Relaxed structures from a DFT study of interstitial Al at the Frank partial of vacancy type in Si (Fd-3m)

They can include metastable forms and reference structures, such as a clean host or a free molecule. Learned potentials proposed many of the starting structures, and made any amorphous part.

The defect in the dipole's cell (AlSi616, charge +1), relaxed in r2SCAN:
617
Lattice="21.269 -20.057 -2.2998 19.0102 20.057 1.6686 0 0 15.3992" pbc="T T T"
Si 31.866 -7.065 -0.563
Si 34.041 -6.057 -0.597
Si 34.053 -3.66 -0.621
Si 29.584 -3.173 -0.622
Si 36.286 -2.793 -0.63
Si 29.716 -10.603 -0.45
Si 22.995 -13.385 -0.362
Si 23.024 -11.034 -0.366
Si 25.253 -10.165 -0.397
Si 25.284 -7.807 -0.398
Si 20.734 -7.299 -0.357
Si 27.475 -6.809 -0.44
Si 20.727 -4.992 -0.352
Si 27.503 -4.433 -0.425
Si 22.928 -4.217 -0.363
Si 18.601 -1.135 -0.368
Si 18.441 -17.278 -0.336
Si 20.714 -16.524 -0.346
Si 20.738 -14.174 -0.339
Si 16.183 -13.319 -0.295
Si 16.197 -10.956 -0.288
Si 18.479 -10.341 -0.326
Si 18.495 -8.022 -0.334
Si 14.018 -6.875 -0.288
Si 14.036 -4.541 -0.326
Si 16.342 -4.168 -0.343
Si 22.758 -1.937 -0.293
Si 11.758 -9.704 -0.181
Si 11.728 -7.316 -0.155
Si 24.867 -1.114 -0.221
Si 7.354 -6.03 -0.066
Si 24.852 1.153 -0.122
Si 7.391 -3.619 -0.034
Si 9.663 -2.876 -0.042
Si 2.823 -0.379 0.042
Si 27.131 1.391 0.036
Si 7.315 0.443 0.131
Si 9.55 -0.343 0.243
Si 30.741 0.372 1.065
Si 32.97 -0.431 1.179
Si 30.74 -3.903 1.307
Si 32.915 -2.872 1.297
Si 13.184 -1.364 1.278
Si 39.707 -0.38 1.3
Si 37.46 0.394 1.276
Si 30.724 -6.334 1.36
Si 15.463 -1.137 1.434
Si 30.624 2.92 1.381
Si 32.892 3.661 1.372
Si 32.919 6.081 1.419
Si 26.368 -13.258 1.535
Si 26.396 -10.883 1.522
Si 28.577 -9.886 1.479
Si 28.615 -7.498 1.472
Si 24.121 -7.142 1.535
Si 26.309 -3.865 1.524
Si 15.439 1.127 1.529
Si 28.545 7.386 1.53
Si 28.516 9.77 1.546
Si 21.862 -17.287 1.576
Si 24.12 -16.488 1.568
Si 17.315 -14.126 1.621
Si 24.139 -14.126 1.561
Si 19.592 -13.424 1.592
Si 19.619 -11.085 1.593
Si 21.874 -10.318 1.564
Si 15.106 -10.093 1.646
Si 21.893 -7.985 1.563
Si 15.104 -7.748 1.631
Si 17.394 -7.242 1.594
Si 17.416 -4.945 1.583
Si 24.12 -4.814 1.551
Si 19.634 -4.227 1.576
Si 12.967 -3.65 1.597
Si 19.61 -1.922 1.566
Si 21.752 -1.15 1.628
Si 17.548 1.948 1.604
Si 26.263 6.914 1.628
Si 24.078 10.989 1.627
Si 24.094 13.351 1.631
Si 12.833 -10.642 1.723
Si 26.072 -1.577 1.709
Si 21.706 1.15 1.679
Si 17.365 4.226 1.678
Si 23.95 4.189 1.665
Si 12.778 4.418 1.738
Si 26.251 4.577 1.662
Si 19.565 5.006 1.67
Si 12.805 6.794 1.75
Si 19.548 7.312 1.678
Si 14.994 7.802 1.712
Si 21.784 8.042 1.663
Si 15.027 10.16 1.711
Si 21.8 10.361 1.654
Si 17.253 11.04 1.684
Si 17.284 13.392 1.679
Si 19.538 14.187 1.662
Si 19.567 16.537 1.666
Si 21.839 17.295 1.661
Si 8.411 -6.982 1.838
Si 10.657 -6.361 1.795
Si 10.662 -3.942 1.84
Si 23.848 1.917 1.781
Si 10.568 10.588 1.762
Si 3.978 -3.546 1.911
Si 6.247 -2.79 1.904
Si 3.996 2.803 1.943
Si 10.696 3.145 1.931
Si 6.232 3.661 1.934
Si 6.24 6.053 1.908
Si 8.42 7.051 1.875
Si 6.197 -0.381 2.031
Si 27.688 0.126 2.017
Si 3.96 0.411 1.978
Si 10.57 0.682 2.224
Si 29.725 -0.682 2.926
Si 12.61 -0.116 3.144
Si 34.084 0.399 3.132
Si 34.054 -3.66 3.224
Si 29.593 -3.154 3.22
Si 36.286 -2.793 3.22
Si 36.321 -0.399 3.186
Si 31.87 -7.071 3.278
Si 34.042 -6.057 3.251
Si 34.03 2.814 3.278
Si 36.3 3.567 3.265
Si 29.717 -10.604 3.396
Si 27.478 -6.803 3.408
Si 27.511 -4.425 3.42
Si 16.457 -1.901 3.38
Si 14.229 1.583 3.448
Si 29.625 3.977 3.358
Si 29.621 6.402 3.417
Si 31.865 7.024 3.364
Si 18.439 -17.28 3.514
Si 20.712 -16.524 3.504
Si 20.736 -14.174 3.512
Si 22.994 -13.385 3.489
Si 23.024 -11.034 3.484
Si 18.475 -10.344 3.524
Si 25.254 -10.163 3.452
Si 18.492 -8.025 3.515
Si 25.287 -7.805 3.451
Si 20.731 -7.302 3.492
Si 20.724 -4.995 3.497
Si 14.035 -4.544 3.523
Si 16.34 -4.17 3.507
Si 22.925 -4.22 3.485
Si 18.6 -1.137 3.483
Si 18.551 1.163 3.533
Si 25.172 10.124 3.542
Si 27.441 10.689 3.485
Si 16.178 -13.326 3.555
Si 16.193 -10.962 3.562
Si 14.017 -6.878 3.561
Si 22.752 -1.941 3.557
Si 24.859 -1.119 3.627
Si 20.693 1.935 3.596
Si 27.323 3.673 3.582
Si 13.98 3.867 3.637
Si 20.656 4.241 3.592
Si 16.169 4.818 3.613
Si 22.872 4.962 3.59
Si 16.162 7.143 3.629
Si 22.888 7.261 3.583
Si 25.175 7.778 3.557
Si 18.385 7.994 3.606
Si 18.405 10.326 3.604
Si 13.885 10.88 3.64
Si 20.656 11.101 3.582
Si 13.914 13.256 3.626
Si 20.683 13.44 3.582
Si 16.139 14.133 3.605
Si 22.958 14.148 3.562
Si 16.161 16.497 3.596
Si 18.417 17.3 3.592
Si 11.757 -9.71 3.666
Si 11.727 -7.321 3.694
Si 24.842 1.147 3.725
Si 11.669 7.485 3.686
Si 11.708 9.873 3.678
Si 7.356 -6.037 3.773
Si 7.392 -3.623 3.811
Si 9.663 -2.878 3.805
Si 9.551 3.891 3.849
Si 9.562 6.319 3.798
Si 2.823 -0.379 3.89
Si 0.577 0.394 3.864
Si 27.119 1.38 3.886
Si 7.369 2.877 3.862
Si 7.315 0.443 3.981
Si 9.551 -0.344 4.092
Si 30.734 0.341 4.911
Si 32.97 -0.444 5.027
Si 30.746 -3.921 5.139
Si 32.918 -2.883 5.145
Si 13.184 -1.364 5.127
Si 39.71 -0.381 5.147
Si 37.465 0.392 5.12
Si 30.728 -6.345 5.201
Si 30.618 2.883 5.236
Si 32.883 3.644 5.223
Si 28.578 -9.891 5.326
Si 28.616 -7.504 5.316
Si 15.462 -1.136 5.283
Si 32.913 6.068 5.271
Si 21.863 -17.288 5.425
Si 24.121 -16.489 5.417
Si 24.14 -14.127 5.409
Si 19.587 -13.426 5.443
Si 26.369 -13.26 5.384
Si 19.617 -11.087 5.443
Si 26.396 -10.885 5.37
Si 21.872 -10.32 5.413
Si 21.892 -7.987 5.411
Si 17.393 -7.243 5.443
Si 24.119 -7.144 5.383
Si 17.415 -4.945 5.432
Si 24.119 -4.817 5.398
Si 19.633 -4.229 5.425
Si 26.308 -3.872 5.368
Si 12.967 -3.65 5.446
Si 19.61 -1.923 5.418
Si 15.435 1.128 5.379
Si 28.551 7.36 5.367
Si 28.519 9.751 5.388
Si 17.307 -14.129 5.473
Si 15.104 -10.095 5.495
Si 15.103 -7.749 5.48
Si 21.753 -1.151 5.479
Si 21.704 1.149 5.531
Si 17.543 1.949 5.452
Si 17.363 4.227 5.529
Si 23.951 4.185 5.514
Si 26.253 4.569 5.503
Si 19.562 5.007 5.52
Si 26.264 6.906 5.475
Si 19.548 7.313 5.526
Si 21.784 8.043 5.507
Si 21.8 10.362 5.501
Si 17.253 11.039 5.533
Si 24.079 10.989 5.471
Si 17.284 13.391 5.527
Si 24.094 13.35 5.478
Si 19.537 14.187 5.511
Si 19.567 16.537 5.514
Si 21.839 17.295 5.51
Si 12.83 -10.643 5.573
Si 10.657 -6.359 5.642
Si 26.069 -1.584 5.554
Si 23.847 1.913 5.63
Si 12.779 4.418 5.587
Si 12.805 6.793 5.599
Si 14.994 7.802 5.56
Si 15.027 10.16 5.558
Si 10.57 10.585 5.607
Si 8.41 -6.977 5.68
Si 10.663 -3.941 5.688
Si 8.42 7.05 5.723
Si 3.979 -3.547 5.76
Si 6.248 -2.794 5.752
Si 3.961 0.41 5.828
Si 3.996 2.802 5.792
Si 10.696 3.145 5.78
Si 6.232 3.661 5.783
Si 6.24 6.053 5.757
Si 6.198 -0.383 5.88
Si 27.687 0.116 5.868
Si 10.57 0.682 6.073
Si 29.707 -0.756 6.746
Si 36.334 -0.405 7.03
Si 12.609 -0.116 6.995
Si 34.101 0.385 6.971
Si 31.87 -7.075 7.124
Si 34.045 -6.066 7.099
Si 34.061 -3.674 7.066
Si 29.587 -3.203 7.05
Si 36.291 -2.799 7.068
Si 34.029 2.798 7.124
Si 36.297 3.563 7.116
Si 29.716 -10.606 7.245
Si 16.457 -1.899 7.229
Si 29.617 3.975 7.201
Si 31.86 7.023 7.212
Si 22.994 -13.388 7.338
Si 23.023 -11.037 7.333
Si 25.252 -10.17 7.301
Si 25.282 -7.813 7.298
Si 20.731 -7.303 7.341
Si 27.474 -6.822 7.253
Si 20.724 -4.995 7.346
Si 27.505 -4.451 7.261
Si 22.925 -4.222 7.333
Si 18.599 -1.134 7.332
Si 14.228 1.584 7.3
Si 29.615 6.406 7.275
Si 27.44 10.696 7.32
Si 18.442 -17.282 7.361
Si 20.714 -16.525 7.353
Si 20.737 -14.176 7.36
Si 16.166 -13.327 7.409
Si 16.189 -10.961 7.413
Si 18.473 -10.346 7.373
Si 18.491 -8.026 7.364
Si 14.019 -6.873 7.41
Si 14.036 -4.54 7.373
Si 16.342 -4.167 7.357
Si 22.752 -1.942 7.41
Si 18.545 1.165 7.382
Si 20.686 1.94 7.441
Si 27.319 3.672 7.432
Si 20.657 4.246 7.442
Si 22.874 4.969 7.435
Si 22.886 7.268 7.429
Si 25.17 7.787 7.396
Si 25.17 10.131 7.387
Si 20.656 11.101 7.431
Si 20.684 13.439 7.431
Si 22.959 14.147 7.41
Si 16.164 16.494 7.443
Si 18.419 17.299 7.441
Si 11.759 -9.698 7.513
Si 11.729 -7.313 7.542
Si 24.864 -1.123 7.473
Si 13.978 3.868 7.488
Si 16.167 4.819 7.463
Si 16.161 7.145 7.478
Si 11.669 7.484 7.535
Si 18.386 7.995 7.455
Si 11.708 9.871 7.526
Si 18.405 10.327 7.454
Si 13.886 10.877 7.488
Si 13.915 13.252 7.472
Si 16.14 14.131 7.454
Si 7.356 -6.039 7.622
Si 24.848 1.143 7.572
Si 9.562 6.319 7.646
Si 7.392 -3.624 7.66
Si 9.663 -2.878 7.655
Si 2.823 -0.38 7.74
Si 0.576 0.392 7.714
Si 27.128 1.376 7.735
Si 7.369 2.876 7.711
Si 9.551 3.891 7.698
Si 7.315 0.442 7.83
Si 9.551 -0.344 7.942
Si 30.791 0.295 8.647
Si 33.007 -0.482 8.86
Si 30.752 -3.934 8.976
Si 32.934 -2.908 8.994
Si 13.184 -1.363 8.977
Si 39.711 -0.382 8.999
Si 37.465 0.39 8.971
Si 30.727 -6.357 9.051
Si 15.462 -1.136 9.134
Si 30.634 2.894 9.07
Si 32.898 3.648 9.077
Si 32.892 6.076 9.128
Si 26.369 -13.261 9.234
Si 26.394 -10.887 9.22
Si 28.577 -9.895 9.176
Si 28.613 -7.51 9.165
Si 24.117 -7.152 9.233
Si 24.111 -4.826 9.248
Si 26.307 -3.902 9.213
Si 15.436 1.129 9.23
Si 28.533 7.414 9.198
Si 28.514 9.787 9.232
Si 21.864 -17.288 9.275
Si 24.121 -16.489 9.267
Si 17.313 -14.124 9.319
Si 24.139 -14.128 9.259
Si 19.592 -13.425 9.29
Si 19.618 -11.086 9.292
Si 21.872 -10.321 9.263
Si 15.11 -10.081 9.346
Si 21.89 -7.989 9.261
Si 15.108 -7.738 9.331
Si 17.398 -7.237 9.293
Si 17.419 -4.94 9.282
Si 19.638 -4.224 9.275
Si 12.967 -3.649 9.297
Si 19.61 -1.918 9.267
Si 21.753 -1.144 9.327
Si 17.544 1.95 9.304
Si 26.262 4.599 9.342
Si 26.256 6.932 9.319
Si 24.079 10.989 9.321
Si 24.094 13.35 9.328
Si 12.833 -10.614 9.426
Si 26.059 -1.621 9.4
Si 21.694 1.156 9.376
Si 17.362 4.228 9.378
Si 23.956 4.207 9.364
Si 12.778 4.419 9.437
Si 19.561 5.008 9.369
Si 12.804 6.795 9.45
Si 19.548 7.314 9.376
Si 14.994 7.803 9.411
Si 21.785 8.045 9.357
Si 15.026 10.162 9.409
Si 21.8 10.363 9.351
Si 17.253 11.04 9.383
Si 17.284 13.391 9.377
Si 19.538 14.187 9.36
Si 19.568 16.536 9.364
Si 21.839 17.294 9.36
Si 8.409 -6.973 9.535
Si 10.657 -6.357 9.494
Si 10.663 -3.94 9.539
Si 23.834 1.936 9.454
Si 10.57 10.582 9.457
Si 3.979 -3.548 9.61
Si 6.248 -2.795 9.602
Si 3.996 2.802 9.642
Si 10.696 3.146 9.631
Si 6.232 3.66 9.633
Si 6.24 6.052 9.606
Si 8.42 7.049 9.573
Si 6.198 -0.384 9.729
Si 27.68 0.091 9.722
Si 3.961 0.409 9.678
Si 10.569 0.682 9.923
Si 29.768 -0.835 10.527
Si 12.609 -0.115 10.845
Si 34.099 0.396 10.808
Si 34.062 -3.677 10.926
Si 29.58 -3.273 10.906
Si 36.29 -2.799 10.919
Si 36.332 -0.404 10.883
Si 31.866 -7.068 10.983
Si 34.045 -6.068 10.956
Al 29.444 1.708 10.963
Si 34.042 2.808 10.971
Si 36.308 3.567 10.964
Si 29.692 4.233 11.042
Si 29.715 -10.604 11.098
Si 27.469 -6.839 11.106
Si 27.483 -4.473 11.121
Si 16.458 -1.897 11.079
Si 14.227 1.584 11.15
Si 31.855 7.057 11.069
Si 18.444 -17.28 11.213
Si 20.715 -16.525 11.203
Si 20.737 -14.176 11.209
Si 22.993 -13.389 11.187
Si 23.021 -11.039 11.183
Si 18.481 -10.337 11.223
Si 25.25 -10.175 11.152
Si 18.497 -8.018 11.215
Si 25.277 -7.821 11.15
Si 20.737 -7.295 11.192
Si 20.729 -4.987 11.197
Si 14.038 -4.537 11.224
Si 16.344 -4.165 11.207
Si 22.933 -4.211 11.185
Si 18.6 -1.133 11.183
Si 18.549 1.166 11.234
Si 29.565 6.617 11.172
Si 25.169 10.134 11.241
Si 27.438 10.702 11.18
Si 16.185 -13.312 11.253
Si 16.198 -10.948 11.262
Si 14.02 -6.87 11.262
Si 22.758 -1.927 11.255
Si 24.878 -1.114 11.324
Si 20.691 1.942 11.296
Si 27.358 3.761 11.277
Si 13.978 3.868 11.338
Si 20.656 4.247 11.291
Si 16.167 4.819 11.313
Si 22.872 4.972 11.287
Si 16.161 7.146 11.329
Si 22.886 7.271 11.282
Si 25.171 7.789 11.254
Si 18.386 7.996 11.306
Si 18.405 10.328 11.304
Si 13.885 10.878 11.34
Si 20.657 11.101 11.281
Si 13.914 13.253 11.325
Si 20.684 13.44 11.282
Si 16.14 14.13 11.305
Si 22.959 14.147 11.261
Si 16.164 16.493 11.294
Si 18.419 17.298 11.291
Si 11.758 -9.689 11.372
Si 11.73 -7.306 11.397
Si 24.784 1.156 11.407
Si 11.669 7.487 11.387
Si 11.706 9.875 11.379
Si 7.356 -6.036 11.477
Si 7.392 -3.623 11.512
Si 9.663 -2.878 11.506
Si 9.551 3.891 11.549
Si 9.561 6.32 11.498
Si 2.823 -0.38 11.591
Si 0.576 0.392 11.565
Si 27.069 1.394 11.599
Si 7.368 2.877 11.562
Si 7.315 0.442 11.68
Si 9.551 -0.344 11.792
Si 30.783 0.286 12.646
Si 33.022 -0.447 12.716
Si 32.919 -2.888 12.841
Si 13.184 -1.362 12.828
Si 39.709 -0.381 12.85
Si 37.463 0.392 12.823
Si 30.723 -6.344 12.911
Si 30.738 -3.914 12.861
Si 32.923 3.679 12.914
Si 28.577 -9.892 13.03
Si 28.612 -7.505 13.023
Si 15.462 -1.136 12.983
Si 30.644 3.007 12.995
Si 32.916 6.099 12.965
Si 21.863 -17.287 13.126
Si 24.121 -16.489 13.118
Si 24.139 -14.127 13.11
Si 19.594 -13.422 13.14
Si 26.369 -13.26 13.085
Si 19.62 -11.083 13.142
Si 26.394 -10.886 13.072
Si 21.875 -10.318 13.113
Si 21.893 -7.985 13.112
Si 17.398 -7.238 13.143
Si 24.121 -7.144 13.084
Si 17.419 -4.94 13.132
Si 24.118 -4.815 13.101
Si 19.638 -4.223 13.125
Si 26.31 -3.874 13.072
Si 12.967 -3.648 13.147
Si 19.614 -1.917 13.116
Si 15.436 1.129 13.08
Si 28.518 7.466 13.124
Si 28.505 9.824 13.115
Si 17.316 -14.121 13.169
Si 15.109 -10.085 13.196
Si 15.107 -7.741 13.181
Si 21.757 -1.144 13.179
Si 21.709 1.156 13.227
Si 17.544 1.95 13.154
Si 17.363 4.228 13.228
Si 23.962 4.205 13.207
Si 26.268 4.598 13.218
Si 19.562 5.008 13.22
Si 26.254 6.937 13.184
Si 19.549 7.314 13.227
Si 21.785 8.045 13.21
Si 21.8 10.364 13.203
Si 17.253 11.039 13.234
Si 24.079 10.99 13.175
Si 17.284 13.391 13.228
Si 24.094 13.351 13.179
Si 19.538 14.186 13.211
Si 19.568 16.536 13.215
Si 21.84 17.294 13.21
Si 12.835 -10.629 13.273
Si 10.656 -6.353 13.347
Si 26.071 -1.583 13.255
Si 23.852 1.933 13.341
Si 12.778 4.419 13.288
Si 12.804 6.795 13.3
Si 14.994 7.803 13.262
Si 15.026 10.162 13.261
Si 10.568 10.586 13.311
Si 8.406 -6.961 13.396
Si 10.663 -3.938 13.391
Si 8.42 7.05 13.424
Si 3.979 -3.547 13.461
Si 6.248 -2.794 13.453
Si 3.96 0.41 13.528
Si 3.996 2.802 13.492
Si 10.696 3.146 13.481
Si 6.232 3.66 13.483
Si 6.24 6.053 13.457
Si 6.198 -0.383 13.58
Si 27.688 0.114 13.576
Si 10.57 0.682 13.774
Si 29.716 -0.699 14.497
Si 36.327 -0.399 14.735
Si 12.609 -0.116 14.695
Si 34.093 0.406 14.688
Si 34.038 2.822 14.83
Si 36.307 3.57 14.813
Si 16.458 -1.899 14.928
Si 29.612 4.045 14.931
Si 31.867 7.039 14.915
Si 14.229 1.584 15
Si 29.612 6.458 14.981
Si 18.552 1.165 15.081
Si 20.695 1.939 15.145
Si 27.322 3.687 15.139
Si 20.661 4.245 15.139
Si 22.879 4.969 15.137
Si 22.884 7.268 15.134
Si 25.167 7.789 15.114
Si 25.169 10.135 15.095
Si 27.433 10.72 15.051
Si 20.657 11.101 15.133
Si 20.684 13.44 15.133
Si 22.959 14.147 15.112
Si 16.163 16.495 15.146
Si 18.419 17.299 15.142
Si 13.979 3.868 15.188
Si 16.168 4.819 15.163
Si 16.162 7.145 15.179
Si 11.668 7.487 15.237
Si 18.387 7.995 15.156
Si 11.706 9.875 15.23
Si 18.405 10.327 15.155
Si 13.885 10.877 15.192
Si 13.915 13.252 15.179
Si 16.14 14.132 15.155
Si 9.561 6.321 15.348
Si 0.575 0.393 15.415
Si 7.368 2.877 15.412
Si 9.551 3.892 15.399
